Relaxed crystal structures

TlBr (Pm-3m), relaxed in PBE:
{"group": "Pm-3m", "cell": {"a": 4.053}, "sites": [["Tl", "1a", 0, 0, 0], ["Br", "1b", 0.5, 0.5, 0.5]]}

TlBr (Fm-3m), relaxed in PBE:
{"group": "Fm-3m", "cell": {"a": 6.775}, "sites": [["Tl", "4a", 0, 0, 0], ["Br", "4b", 0.5, 0.5, 0.5]]}

TlBr2 (I41/a), relaxed in PBE:
{"group": "I4_1/a", "origin": 2, "cell": {"a": 7.426, "c": 17.168}, "sites": [["Tl", "4a", 0, 0.25, 0.125], ["Tl", "4b", 0, 0.25, 0.625], ["Br", "16f", 0.1607, -0.0025, 0.2079]]}

TlBr (F-43m), relaxed in PBE:
{"group": "F-43m", "cell": {"a": 7.504}, "sites": [["Tl", "4a", 0, 0, 0], ["Br", "4c", 0.25, 0.25, 0.25]]}

TlBr (P4/nmm), relaxed in PBE:
{"group": "P4/nmm", "origin": 1, "cell": {"a": 5.744, "c": 4.121}, "sites": [["Tl", "2c", 0, 0.5, 0.4224], ["Br", "2a", 0, 0, 0]]}

TlBr (R-3), relaxed in PBE:
{"group": "R-3", "cell": {"a": 12.619, "c": 11.921}, "sites": [["Tl", "18f", 0.0481, 0.2446, 0.6871], ["Br", "18f", 0.056, 0.2644, 0.1675]]}

TlBr (P63/mmc), relaxed in PBE:
{"group": "P6_3/mmc", "cell": {"a": 5.71, "c": 6.738}, "sites": [["Tl", "2c", "1/3", "2/3", 0.25], ["Br", "2d", "1/3", "2/3", 0.75]]}

Tl5Te2Br (I4/mcm), relaxed in PBE:
{"group": "I4/mcm", "cell": {"a": 9.209, "c": 13.396}, "sites": [["Tl", "4c", 0, 0, 0], ["Tl", "16l", 0.147, 0.647, 0.1492], ["Te", "8h", 0.3437, 0.8437, 0], ["Br", "4a", 0, 0, 0.25]]}

TlBr (P-6m2), relaxed in PBE:
{"group": "P-6m2", "cell": {"a": 11.364, "c": 6.649}, "sites": [["Tl", "3j", 0.4975, 0.5025, 0], ["Tl", "3k", 0.1664, 0.8336, 0.5], ["Tl", "1f", "2/3", "1/3", 0.5], ["Br", "3k", 0.4928, 0.5072, 0.5], ["Br", "3j", 0.1715, 0.8285, 0], ["Br", "1e", "2/3", "1/3", 0]]}
